Relaxed structures from a DFT study of a Ge dangling bond (backed by three Ge) near the interface of SiO2 on Ge(001)

They can include metastable forms and reference structures, such as a clean host or a free molecule. Learned potentials proposed many of the starting structures, and made any amorphous part.

A reaction's end (Ge96H5O71Si30, charge +1), relaxed in r2SCAN:
202
Lattice="11.3532 0 0 0 11.3532 0 -0.0758 -0.4005 28.642" pbc="T T T"
O 11.343 5.688 0.367
O 5.65 11.209 0.37
Ge 9.826 10.112 0.633
Ge 6.94 6.859 0.803
Ge 10.276 4.371 0.883
Ge 6.703 1.109 1.046
Ge 3.653 3.691 1.041
Ge 4.512 10.039 1.04
Ge 2.01 1.846 1.095
Ge 1.141 6.789 1.14
Ge 11.175 8.575 2.147
Ge 8.439 5.462 2.158
Ge 0.062 2.735 2.292
Ge 5.658 8.332 2.312
Ge 8.444 11.269 2.274
Ge 5.468 2.726 2.356
Ge 2.714 5.464 2.424
Ge 2.864 11.29 2.362
Ge 9.827 7.019 3.578
Ge 1.338 9.837 3.636
Ge 9.906 1.324 3.654
Ge 7.032 4.108 3.656
Ge 4.197 6.936 3.706
Ge 7.101 9.771 3.715
Ge 4.232 1.267 3.872
Ge 1.329 4.112 3.877
Ge 8.466 2.715 5.087
Ge 5.647 5.539 5.109
Ge 11.231 5.617 5.107
Ge 2.754 8.394 5.07
Ge 8.487 8.36 5.129
Ge 11.307 11.245 5.094
Ge 2.784 2.691 5.234
Ge 5.678 11.178 5.172
Ge 7.084 1.285 6.549
Ge 9.845 4.167 6.524
Ge 1.346 6.992 6.53
Ge 7.045 6.96 6.538
Ge 4.186 9.779 6.529
Ge 9.905 9.803 6.526
Ge 1.342 1.276 6.579
Ge 4.233 4.138 6.566
Ge 11.283 2.744 7.933
Ge 2.786 5.567 7.941
Ge 5.615 8.368 7.937
Ge 5.649 2.705 7.966
Ge 8.447 5.554 7.975
Ge 11.305 8.402 7.977
Ge 2.777 11.205 7.958
Ge 8.49 11.215 7.952
Ge 9.889 1.313 9.348
Ge 7.039 9.792 9.347
Ge 4.209 1.272 9.362
Ge 1.37 4.139 9.362
Ge 7.051 4.13 9.398
Ge 4.211 6.968 9.372
Ge 9.876 6.969 9.396
Ge 1.366 9.817 9.402
Ge 5.632 -0.15 10.772
Ge 11.295 -0.078 10.783
Ge 2.794 2.704 10.769
Ge 8.477 2.693 10.783
Ge 5.617 5.545 10.798
Ge 11.312 5.543 10.801
Ge 2.811 8.401 10.78
Ge 8.439 8.397 10.804
Ge 1.352 1.327 12.223
Ge 7.06 1.255 12.177
Ge 4.224 4.091 12.199
Ge 9.9 4.088 12.207
Ge 1.417 6.979 12.178
Ge 7.008 6.982 12.235
Ge 4.216 9.807 12.224
Ge 9.841 9.888 12.185
Ge 11.314 8.457 13.497
Ge 2.816 -0.077 13.617
Ge 5.669 2.647 13.593
Ge 2.809 5.515 13.587
Ge 8.452 5.508 13.564
Ge 8.409 -0.121 13.696
Ge 11.288 2.689 13.707
Ge 5.594 8.409 13.702
Ge 9.91 7.001 14.825
Ge 7.097 4.046 14.999
Ge 1.22 10.003 14.966
Ge 4.218 1.302 15.063
Ge 1.35 4.187 15.062
Ge 4.21 6.902 15.079
Ge 9.806 1.303 15.156
Ge 6.992 9.806 15.16
H 2.124 9.06 16.046
Ge 0.315 6.104 16.224
Ge 3.063 3.027 16.33
Ge 5.537 5.286 16.346
Ge 8.705 8.479 16.302
Ge 5.54 -0.115 16.547
Ge 8.782 3.076 16.463
H 9.875 4.128 16.62
Ge 2.36 7.483 16.578
Ge 10.944 10.985 16.56
O 10.034 9.507 16.832
O 4.177 4.29 16.914
O 6.624 1.006 17.377
O 6.537 5.688 17.765
O 10.796 6.019 17.773
O 8.279 7.711 17.818
O 4.593 10.408 17.82
O 2.446 2.346 17.851
H 2.655 7.861 18.028
O 11.303 0.013 18.248
O 8.358 2.719 18.15
O 5.689 8.06 18.151
Si 6.954 7.087 18.483
Si 7.014 1.954 18.636
O 1.246 4.521 18.722
Si 5.172 9.374 18.941
O 5.842 3 18.97
Si 2.196 3.287 19.144
Si 0.106 5.569 19.184
O 8.948 10.657 19.322
Si 10.549 10.753 19.564
O 3.542 3.952 19.701
O 6.429 9.994 19.716
O 0.773 6.871 19.876
O 11.029 9.249 19.894
O 7.228 1.116 19.99
O 4.053 8.903 19.985
Si 5.062 3.763 20.146
O 10.368 4.865 20.118
O 7.289 7.013 20.081
Si 7.63 10.925 20.216
O 1.558 2.428 20.351
O 5.596 5.24 20.429
O 10.865 0.362 20.817
Si 0.474 8.186 20.779
O 9.535 2.599 21.242
Si 6.874 5.867 21.166
Si 9.55 4.214 21.345
O 8.042 4.762 21.283
O 1.843 8.886 21.288
Si 3.384 8.405 21.366
O 3.354 6.778 21.471
O 5.144 3.004 21.572
O 1.658 4.562 21.848
O 7.886 10.646 21.776
Si 10.443 1.442 21.939
Si 1.604 2.915 21.904
O 11.05 7.675 22.109
Si 2.66 5.701 22.479
O 0.362 2.179 22.604
O 4.163 9.083 22.609
O 2.896 2.434 22.727
O 10.291 4.605 22.733
O 6.46 6.36 22.66
Si 4.26 3.282 22.906
O 9.67 0.663 23.126
Si 8.177 0.058 23.176
O 3.866 4.842 23.152
O 7.167 1.3 23.384
O 1.765 6.594 23.491
O 4.852 0.145 23.559
Si 0.355 7.409 23.575
Si 4.328 10.016 23.927
O 5.095 2.726 24.15
Si 5.793 1.274 24.229
Si 9.902 5.152 24.199
O 8.316 5.351 24.151
Si 7.035 6.306 24.188
O 0.606 8.851 24.244
O 7.94 10.355 24.369
O 10.676 6.545 24.458
O 7.496 7.798 24.562
O 2.882 10.203 24.605
O 5.459 9.391 24.916
Si 7.06 9.237 25.135
Si 1.613 9.51 25.308
O 10.219 4.137 25.419
O 6.11 5.704 25.396
O 6.092 1.001 25.802
O 8.295 2.44 26.06
O 2.198 8.328 26.249
O 0.78 10.579 26.205
Si 9.197 3.682 26.593
H 9.634 7.929 26.622
O 7.479 9.281 26.709
Si 6.88 2.045 26.762
Si 6.527 4.967 26.802
O 6.007 3.426 26.869
O 8.159 4.908 26.945
Si 8.639 8.505 27.551
Si 2.442 8.356 27.839
Si 0.806 10.861 27.804
O 9.94 3.225 27.947
O 1.676 0.845 28.07
O 5.93 5.749 28.1
O 7.231 1.446 28.206
H 3.927 3.644 28.248
O 3.948 8.807 28.193
O 2.078 6.912 28.429
O 1.461 9.51 28.479
O 10.746 -0.316 28.567
O 8.062 7.41 28.57

A reaction's end (Ge96H5O71Si30, charge +1), relaxed in r2SCAN:
202
Lattice="11.3532 0 0 0 11.3532 0 -0.0758 -0.4005 28.642" pbc="T T T"
O 11.336 5.694 0.368
O 5.644 11.213 0.372
Ge 9.82 10.117 0.633
Ge 6.934 6.863 0.802
Ge 10.272 4.378 0.891
Ge 6.7 1.113 1.044
Ge 3.646 3.698 1.04
Ge 4.507 10.043 1.041
Ge 2.004 1.851 1.095
Ge 1.135 6.796 1.14
Ge 11.17 8.583 2.146
Ge 8.436 5.472 2.161
Ge 0.059 2.741 2.297
Ge 5.655 8.338 2.312
Ge 8.441 11.276 2.276
Ge 5.465 2.734 2.352
Ge 2.709 5.472 2.425
Ge 2.859 11.297 2.363
Ge 9.823 7.028 3.581
Ge 1.332 9.845 3.637
Ge 9.9 1.332 3.657
Ge 7.027 4.117 3.655
Ge 4.192 6.946 3.707
Ge 7.097 9.779 3.716
Ge 4.229 1.277 3.87
Ge 1.326 4.121 3.879
Ge 8.461 2.725 5.088
Ge 5.641 5.548 5.109
Ge 11.227 5.626 5.109
Ge 2.75 8.404 5.071
Ge 8.483 8.37 5.131
Ge 11.303 11.255 5.095
Ge 2.781 2.7 5.234
Ge 5.674 11.188 5.172
Ge 7.08 1.295 6.549
Ge 9.84 4.178 6.525
Ge 1.345 6.999 6.531
Ge 7.039 6.972 6.538
Ge 4.176 9.795 6.529
Ge 9.904 9.812 6.527
Ge 1.336 1.288 6.581
Ge 4.23 4.147 6.567
Ge 11.277 2.754 7.936
Ge 2.779 5.569 7.944
Ge 5.603 8.38 7.932
Ge 5.645 2.716 7.968
Ge 8.442 5.568 7.974
Ge 11.312 8.416 7.976
Ge 2.771 11.224 7.964
Ge 8.488 11.226 7.951
Ge 9.887 1.321 9.35
Ge 7.027 9.804 9.336
Ge 4.203 1.295 9.372
Ge 1.366 4.141 9.372
Ge 7.05 4.14 9.398
Ge 4.199 6.978 9.368
Ge 9.881 6.98 9.388
Ge 1.365 9.834 9.409
Ge 5.627 -0.133 10.767
Ge 11.292 -0.064 10.792
Ge 2.778 2.706 10.801
Ge 8.477 2.704 10.783
Ge 5.608 5.556 10.792
Ge 11.311 5.554 10.802
Ge 2.809 8.41 10.784
Ge 8.445 8.42 10.775
Ge 7.055 1.269 12.174
Ge 4.221 4.115 12.216
Ge 9.915 4.084 12.208
Ge 1.38 7.021 12.182
Ge 7.038 6.977 12.197
Ge 4.213 9.827 12.22
Ge 9.83 9.892 12.174
Ge 1.361 1.305 12.262
Ge 8.454 5.502 13.548
Ge 11.282 8.497 13.507
Ge 5.649 2.643 13.597
Ge 2.77 5.555 13.593
Ge 5.673 8.462 13.649
Ge 2.784 -0.139 13.663
Ge 8.425 -0.09 13.685
Ge 11.303 2.699 13.727
Ge 9.885 6.997 14.811
Ge 4.392 6.836 14.942
Ge 7.131 4.008 14.977
Ge 4.194 1.287 15.056
Ge 1.358 4.223 15.096
Ge 1.317 9.827 15.073
Ge 9.847 1.278 15.171
Ge 7.024 9.843 15.165
Ge 0.275 6.121 16.241
H 3.431 7.56 16.161
Ge 3.075 3.028 16.334
Ge 8.713 8.483 16.301
Ge 5.6 5.234 16.368
Ge 5.53 -0.11 16.541
Ge 8.809 3.042 16.465
Ge 11.014 10.94 16.516
H 9.882 4.116 16.62
Ge 1.87 7.995 16.582
O 10.085 9.461 16.815
O 4.222 4.269 16.907
O 6.603 1.016 17.377
O 6.579 5.668 17.781
O 10.767 5.997 17.793
O 8.273 7.733 17.823
O 4.596 10.379 17.8
O 2.464 2.346 17.854
H 2.205 8.374 18.022
O -0.039 -0.006 18.218
O 8.358 2.709 18.15
O 5.673 8.019 18.156
Si 6.965 7.082 18.494
Si 7.013 1.95 18.639
O 1.218 4.487 18.736
Si 5.17 9.351 18.928
O 5.855 3.008 18.986
Si 2.207 3.284 19.148
Si 0.095 5.551 19.197
O 8.954 10.645 19.301
Si 10.558 10.745 19.534
O 3.549 3.988 19.669
O 6.44 9.97 19.683
O 0.77 6.856 19.878
O 11.037 9.242 19.88
O 7.226 1.096 19.983
O 4.05 8.901 19.98
Si 5.056 3.772 20.147
O 10.358 4.862 20.141
O 7.302 7.006 20.091
Si 7.635 10.904 20.196
O 1.618 2.406 20.366
O 5.6 5.242 20.449
O 10.87 0.366 20.78
Si 0.472 8.178 20.774
O 9.527 2.589 21.247
Si 6.88 5.867 21.182
O 8.038 4.755 21.309
O 1.842 8.876 21.283
Si 9.545 4.203 21.365
Si 3.383 8.4 21.361
O 3.356 6.774 21.475
O 5.102 2.995 21.564
O 1.667 4.549 21.848
O 7.881 10.62 21.757
Si 10.445 1.426 21.919
Si 1.616 2.901 21.917
O 11.045 7.676 22.105
Si 2.661 5.696 22.481
O 0.361 2.163 22.589
O 4.161 9.085 22.602
O 6.465 6.367 22.672
O 2.886 2.435 22.781
O 10.291 4.587 22.751
Si 4.256 3.282 22.92
O 9.678 0.629 23.098
Si 8.181 0.035 23.154
O 3.867 4.844 23.162
O 7.179 1.284 23.365
O 1.757 6.588 23.486
O 4.856 0.146 23.554
Si 0.351 7.409 23.572
Si 4.329 10.017 23.92
O 5.123 2.729 24.142
Si 5.808 1.27 24.216
Si 9.903 5.15 24.212
O 8.315 5.344 24.164
Si 7.037 6.302 24.202
O 0.608 8.851 24.24
O 7.943 10.342 24.355
O 10.67 6.549 24.456
O 7.502 7.79 24.584
O 2.884 10.204 24.601
O 5.46 9.387 24.906
Si 7.06 9.236 25.134
Si 1.614 9.512 25.304
O 10.226 4.146 25.439
O 6.107 5.699 25.405
O 6.108 0.995 25.79
O 8.302 2.442 26.06
O 2.198 8.331 26.248
O 0.78 10.582 26.201
Si 9.198 3.683 26.604
H 9.627 7.941 26.619
O 7.476 9.297 26.709
Si 6.886 2.038 26.757
Si 6.523 4.958 26.809
O 6.008 3.416 26.869
O 8.155 4.904 26.956
Si 8.631 8.514 27.549
Si 2.438 8.36 27.838
Si 0.803 10.864 27.8
O 9.936 3.222 27.959
O 1.671 0.848 28.07
O 5.923 5.736 28.109
O 7.234 1.436 28.201
H 3.918 3.651 28.246
O 3.945 8.81 28.195
O 2.072 6.916 28.428
O 1.457 9.514 28.477
O 10.741 -0.313 28.562
O 8.048 7.411 28.557

A reaction's end (Ge96H5O71Si30, charge +1), relaxed in HSE06:
202
Lattice="11.3532 0 0 0 11.3532 0 -0.0758 -0.4005 28.642" pbc="T T T"
O 11.323 5.699 0.387
O 5.638 11.208 0.385
Ge 9.839 10.11 0.63
Ge 6.933 6.863 0.804
Ge 10.271 4.375 0.891
Ge 6.693 1.106 1.044
Ge 3.65 3.686 1.046
Ge 4.509 10.034 1.049
Ge 2.005 1.844 1.099
Ge 1.137 6.79 1.134
Ge 11.176 8.575 2.149
Ge 8.433 5.465 2.16
Ge 0.058 2.736 2.295
Ge 5.653 8.327 2.321
Ge 8.442 11.266 2.265
Ge 5.463 2.719 2.364
Ge 2.709 5.464 2.421
Ge 2.857 11.286 2.364
Ge 9.821 7.021 3.578
Ge 1.332 9.836 3.641
Ge 9.897 1.323 3.651
Ge 7.025 4.108 3.656
Ge 4.187 6.934 3.71
Ge 7.099 9.77 3.713
Ge 4.222 1.264 3.877
Ge 1.324 4.113 3.877
Ge 8.458 2.713 5.085
Ge 5.638 5.536 5.109
Ge 11.222 5.618 5.104
Ge 2.746 8.392 5.072
Ge 8.481 8.359 5.13
Ge 11.297 11.245 5.092
Ge 2.776 2.691 5.233
Ge 5.673 11.174 5.171
Ge 7.076 1.284 6.547
Ge 9.837 4.166 6.521
Ge 1.337 6.99 6.529
Ge 7.037 6.958 6.536
Ge 4.179 9.776 6.527
Ge 9.898 9.802 6.525
Ge 1.332 1.274 6.577
Ge 4.225 4.136 6.566
Ge 11.272 2.74 7.93
Ge 2.776 5.564 7.938
Ge 5.606 8.364 7.935
Ge 8.481 11.213 7.95
Ge 5.64 2.701 7.964
Ge 8.437 5.551 7.972
Ge 11.296 8.399 7.975
Ge 2.768 11.202 7.954
Ge 9.879 1.31 9.346
Ge 7.028 9.79 9.344
Ge 4.198 1.268 9.357
Ge 1.36 4.135 9.357
Ge 7.041 4.127 9.395
Ge 4.2 6.963 9.368
Ge 9.866 6.966 9.392
Ge 1.356 9.814 9.399
Ge 11.285 -0.082 10.781
Ge 2.783 2.698 10.763
Ge 8.465 2.688 10.779
Ge 5.605 5.54 10.794
Ge 11.3 5.537 10.794
Ge 2.8 8.396 10.775
Ge 8.429 8.395 10.797
Ge 5.618 11.199 10.769
Ge 7.049 1.248 12.174
Ge 1.344 1.322 12.219
Ge 4.214 4.081 12.192
Ge 9.89 4.082 12.201
Ge 1.408 6.967 12.169
Ge 6.998 6.981 12.226
Ge 4.202 9.802 12.22
Ge 9.832 9.88 12.182
Ge 11.301 8.437 13.486
Ge 2.801 -0.085 13.614
Ge 5.654 2.639 13.591
Ge 2.799 5.505 13.577
Ge 8.437 5.503 13.55
Ge 8.397 -0.129 13.689
Ge 11.278 2.684 13.699
Ge 5.583 8.405 13.691
Ge 9.891 6.993 14.817
Ge 7.08 4.05 14.987
Ge 1.199 9.986 14.96
Ge 4.202 1.293 15.063
Ge 9.798 1.295 15.144
Ge 1.338 4.182 15.055
Ge 4.196 6.898 15.058
Ge 6.973 9.804 15.155
H 2.148 9.098 16.041
Ge 0.295 6.094 16.215
Ge 3.043 3.016 16.327
Ge 5.514 5.284 16.336
Ge 8.684 8.472 16.287
Ge 8.773 3.075 16.438
Ge 2.338 7.495 16.536
Ge 5.532 -0.112 16.554
H 9.874 4.126 16.577
Ge 10.924 10.975 16.551
O 9.996 9.514 16.81
O 4.17 4.27 16.878
O 6.619 1.006 17.374
O 6.481 5.695 17.766
O 10.815 6.006 17.778
O 8.261 7.669 17.78
O 4.596 10.419 17.831
O 2.435 2.352 17.852
H 2.634 7.877 17.986
O 8.356 2.72 18.121
O 5.695 8.085 18.146
O 11.287 -0.003 18.234
Si 6.935 7.083 18.472
Si 7.028 1.948 18.628
O 1.264 4.525 18.74
Si 5.173 9.385 18.95
O 5.861 2.984 18.989
Si 2.216 3.292 19.149
Si 0.125 5.574 19.19
O 8.956 10.614 19.342
Si 10.555 10.75 19.565
O 3.57 3.961 19.672
O 6.421 10.008 19.729
O 0.783 6.884 19.872
O 11.062 9.263 19.913
O 7.272 1.109 19.973
O 4.06 8.895 19.988
O 10.398 4.875 20.136
O 7.273 7.012 20.067
Si 5.072 3.749 20.154
Si 7.639 10.916 20.222
O 1.609 2.429 20.366
O 5.622 5.213 20.46
O 10.863 0.389 20.793
Si 0.496 8.189 20.789
Si 6.892 5.874 21.17
O 9.545 2.62 21.251
O 8.077 4.795 21.29
O 1.864 8.883 21.299
Si 9.574 4.232 21.359
Si 3.402 8.406 21.377
O 3.372 6.782 21.498
O 5.109 2.981 21.573
O 7.881 10.649 21.783
Si 10.449 1.453 21.929
Si 1.623 2.915 21.917
O 1.688 4.559 21.856
O 11.076 7.675 22.117
Si 2.678 5.699 22.496
O 0.37 2.181 22.594
O 4.183 9.095 22.608
O 6.485 6.375 22.66
O 2.89 2.436 22.775
O 10.309 4.611 22.75
Si 4.259 3.277 22.922
O 9.679 0.664 23.108
Si 8.189 0.059 23.177
O 3.881 4.839 23.166
O 7.181 1.297 23.396
O 1.776 6.583 23.505
O 4.863 0.153 23.566
Si 0.374 7.407 23.585
Si 4.347 10.022 23.927
Si 5.805 1.277 24.235
O 5.114 2.728 24.15
Si 9.916 5.16 24.212
O 8.333 5.365 24.158
Si 7.054 6.318 24.188
O 0.629 8.849 24.248
O 7.964 10.358 24.37
O 10.693 6.55 24.468
O 7.513 7.808 24.561
O 2.903 10.201 24.606
O 5.483 9.401 24.909
Si 7.081 9.245 25.133
Si 1.633 9.515 25.308
O 10.223 4.145 25.433
O 6.127 5.719 25.395
O 6.098 1.013 25.807
O 8.297 2.448 26.075
O 0.8 10.585 26.199
O 2.216 8.337 26.25
Si 9.198 3.689 26.602
H 9.62 7.891 26.636
O 7.5 9.289 26.704
Si 6.878 2.058 26.767
Si 6.532 4.976 26.798
O 6.008 3.44 26.859
O 8.161 4.913 26.948
Si 8.641 8.504 27.557
Si 2.442 8.356 27.84
Si 0.815 10.864 27.796
O 9.933 3.236 27.957
O 1.673 0.849 28.075
O 5.939 5.751 28.098
O 7.206 1.465 28.215
O 3.945 8.786 28.218
H 3.929 3.638 28.252
O 2.054 6.916 28.417
O 1.471 9.518 28.473
O 10.752 -0.327 28.552
O 8.037 7.448 28.599

A reaction's end (Ge96H5O71Si30, charge +1), relaxed in HSE06:
202
Lattice="11.3532 0 0 0 11.3532 0 -0.0758 -0.4005 28.642" pbc="T T T"
O 11.314 5.705 0.39
O 5.63 11.211 0.383
Ge 9.838 10.111 0.638
Ge 6.926 6.867 0.805
Ge 10.266 4.379 0.896
Ge 6.689 1.107 1.042
Ge 3.642 3.689 1.046
Ge 4.503 10.037 1.049
Ge 1.997 1.847 1.1
Ge 1.13 6.792 1.137
Ge 8.426 5.469 2.16
Ge 11.172 8.576 2.155
Ge 0.05 2.737 2.298
Ge 5.644 8.329 2.322
Ge 8.434 11.267 2.267
Ge 5.456 2.721 2.361
Ge 2.7 5.466 2.424
Ge 2.849 11.289 2.364
Ge 9.812 7.023 3.58
Ge 1.325 9.84 3.645
Ge 9.887 1.326 3.653
Ge 7.015 4.112 3.654
Ge 4.177 6.938 3.712
Ge 7.09 9.772 3.715
Ge 4.214 1.267 3.875
Ge 1.315 4.115 3.879
Ge 8.446 2.716 5.085
Ge 5.626 5.537 5.109
Ge 11.211 5.618 5.105
Ge 2.735 8.395 5.076
Ge 8.47 8.36 5.131
Ge 11.286 11.247 5.094
Ge 2.766 2.691 5.234
Ge 5.662 11.176 5.17
Ge 7.064 1.286 6.546
Ge 9.823 4.168 6.521
Ge 1.325 6.989 6.529
Ge 7.022 6.961 6.536
Ge 4.164 9.784 6.53
Ge 9.886 9.803 6.525
Ge 1.319 1.277 6.579
Ge 4.214 4.136 6.566
Ge 11.256 2.741 7.93
Ge 2.759 5.558 7.938
Ge 5.586 8.367 7.931
Ge 8.467 11.213 7.947
Ge 5.626 2.701 7.965
Ge 8.42 5.552 7.971
Ge 11.287 8.4 7.973
Ge 2.754 11.21 7.962
Ge 9.864 1.308 9.345
Ge 7.006 9.793 9.336
Ge 4.185 1.278 9.37
Ge 1.344 4.129 9.36
Ge 7.026 4.125 9.397
Ge 4.179 6.963 9.363
Ge 9.854 6.966 9.384
Ge 1.342 9.814 9.4
Ge 11.27 -0.082 10.779
Ge 2.759 2.699 10.784
Ge 8.447 2.683 10.78
Ge 5.586 5.544 10.788
Ge 11.281 5.531 10.789
Ge 2.784 8.392 10.775
Ge 8.413 8.398 10.774
Ge 5.602 11.2 10.775
Ge 1.339 1.298 12.233
Ge 7.026 1.256 12.185
Ge 4.195 4.102 12.206
Ge 9.878 4.071 12.198
Ge 1.359 6.985 12.164
Ge 6.993 6.978 12.201
Ge 4.181 9.8 12.221
Ge 9.795 9.885 12.161
Ge 8.414 5.494 13.529
Ge 11.257 8.468 13.469
Ge 2.752 -0.143 13.638
Ge 5.62 2.638 13.602
Ge 2.763 5.544 13.592
Ge 8.39 -0.118 13.691
Ge 11.269 2.669 13.694
Ge 5.596 8.409 13.665
Ge 9.857 6.985 14.786
Ge 7.076 4.04 14.978
Ge 1.288 9.819 15.039
Ge 4.17 1.259 15.052
Ge 1.335 4.16 15.055
Ge 4.241 6.925 15.075
Ge 6.969 9.804 15.148
Ge 9.835 1.256 15.154
Ge 2.139 7.744 16.001
Ge 0.242 6.047 16.179
Ge 3.035 2.984 16.329
Ge 8.669 8.457 16.276
Ge 8.777 3.042 16.422
Ge 5.508 5.254 16.356
Ge 5.516 -0.123 16.549
Ge 10.976 10.897 16.522
H 9.864 4.113 16.561
O 9.964 9.499 16.827
O 4.185 4.216 16.87
O 6.591 1 17.381
O 6.455 5.667 17.794
O 10.86 6.07 17.783
O 8.242 7.632 17.759
O 4.585 10.392 17.829
O 2.429 2.345 17.865
H 2.448 8.69 17.892
O 8.344 2.715 18.107
H 2.168 8.018 18.142
O -0.025 -0.051 18.208
O 5.682 8.061 18.154
Si 6.925 7.062 18.476
Si 7.021 1.944 18.625
O 1.237 4.503 18.757
O 5.861 2.982 19.003
Si 5.189 9.376 18.951
Si 2.225 3.295 19.157
Si 0.147 5.601 19.195
O 8.982 10.624 19.333
Si 10.582 10.749 19.547
O 3.575 4.002 19.64
O 6.455 10.001 19.693
O 0.843 6.907 19.86
O 11.074 9.263 19.931
O 7.283 1.106 19.968
O 4.087 8.907 20.011
O 10.395 4.954 20.149
O 7.275 7.003 20.068
Si 5.064 3.754 20.155
Si 7.661 10.914 20.206
O 1.666 2.427 20.393
O 5.625 5.205 20.492
O 10.892 0.411 20.758
Si 0.523 8.196 20.798
O 9.582 2.648 21.213
Si 6.899 5.875 21.183
O 8.084 4.797 21.307
O 1.886 8.901 21.307
Si 9.59 4.257 21.358
Si 3.422 8.417 21.396
O 3.385 6.795 21.511
O 5.062 2.966 21.563
O 7.886 10.636 21.768
Si 10.466 1.468 21.897
Si 1.641 2.922 21.941
O 1.708 4.567 21.865
O 11.108 7.656 22.116
Si 2.698 5.707 22.51
O 0.375 2.189 22.59
O 4.198 9.102 22.63
O 6.499 6.39 22.67
O 2.883 2.454 22.84
O 10.32 4.615 22.757
Si 4.263 3.284 22.938
O 9.685 0.671 23.064
Si 8.201 0.057 23.154
O 3.903 4.85 23.175
O 7.191 1.293 23.377
O 1.797 6.585 23.524
O 4.863 0.169 23.568
Si 0.395 7.407 23.593
Si 4.358 10.039 23.943
O 5.151 2.744 24.145
Si 5.824 1.284 24.227
Si 9.927 5.167 24.219
O 8.346 5.378 24.165
Si 7.064 6.328 24.199
O 0.644 8.857 24.24
O 7.987 10.362 24.355
O 10.708 6.555 24.474
O 7.519 7.817 24.577
O 2.914 10.212 24.623
O 5.502 9.427 24.919
Si 7.099 9.262 25.136
Si 1.638 9.521 25.312
O 10.231 4.152 25.44
O 6.135 5.723 25.399
O 6.117 1.013 25.798
O 8.307 2.451 26.075
O 0.797 10.587 26.199
O 2.212 8.338 26.251
Si 9.205 3.693 26.607
H 9.624 7.891 26.647
O 7.523 9.319 26.703
Si 6.888 2.059 26.765
Si 6.535 4.975 26.802
O 6.015 3.438 26.857
O 8.164 4.914 26.954
Si 8.645 8.513 27.562
Si 2.437 8.357 27.842
Si 0.81 10.866 27.798
O 9.936 3.236 27.962
O 1.668 0.852 28.075
O 5.936 5.745 28.102
O 7.209 1.462 28.213
O 3.94 8.787 28.219
H 3.918 3.642 28.251
O 2.048 6.917 28.418
O 1.466 9.519 28.473
O 10.748 -0.325 28.555
O 8.017 7.459 28.59
